Relaxed crystal structures

HgO (I4/m), relaxed in r2SCAN+rVV10:
{"group": "I4/m", "cell": {"a": 7.288, "c": 5.455}, "sites": [["Hg", "8h", 0.2837, 0.8917, 0], ["O", "8h", 0.3633, 0.1629, 0]]}

HgO (R-3), relaxed in r2SCAN+rVV10:
{"group": "R-3", "cell": {"a": 9.188, "c": 9.211}, "sites": [["Hg", "18f", 0.4008, 0.1267, 0.0028], ["O", "18f", 0.4431, 0.3471, 0.0916]]}

HgO (P42/ncm), relaxed in rev-vdW-DF2:
{"group": "P4_2/ncm", "origin": 2, "cell": {"a": 4.751, "c": 6.603}, "sites": [["Hg", "4d", 0, 0, 0], ["O", "4e", 0.25, 0.25, 0.1723]]}

HgO (Ama2), relaxed in rev-vdW-DF2:
{"group": "Ama2", "cell": {"a": 12.345, "b": 6.327, "c": 3.567}, "sites": [["Hg", "8c", 0.1222, 0.1189, 0.337], ["O", "4a", 0, 0, 0.015], ["O", "4b", 0.25, 0.2326, 0.6371]]}

HgO (P4122), relaxed in r2SCAN+rVV10:
{"group": "P4_122", "cell": {"a": 3.339, "c": 24.184}, "sites": [["Hg", "8d", 0.2438, -0.1619, 0.0613], ["O", "4a", 0, 0.1692, 0], ["O", "4c", 0.4786, 0.4786, 0.375]]}

HgO (P63/mcm), relaxed in r2SCAN+rVV10:
{"group": "P6_3/mcm", "cell": {"a": 6.436, "c": 6.554}, "sites": [["Hg", "6f", 0.5, 0, 0], ["O", "6g", 0.3232, 0, 0.25]]}

HgO (Pnma), relaxed in r2SCAN+rVV10:
{"group": "Pnma", "cell": {"a": 6.652, "b": 3.566, "c": 5.727}, "sites": [["Hg", "4c", 0.0644, 0.25, 0.2524], ["O", "4c", 0.3142, 0.25, 0.4518]]}

HgO (Pnma), relaxed in r2SCAN+rVV10:
{"group": "Pnma", "cell": {"a": 6.37, "b": 6.261, "c": 3.358}, "sites": [["Hg", "4a", 0, 0, 0], ["O", "4c", 0.1284, 0.25, 0.2949]]}
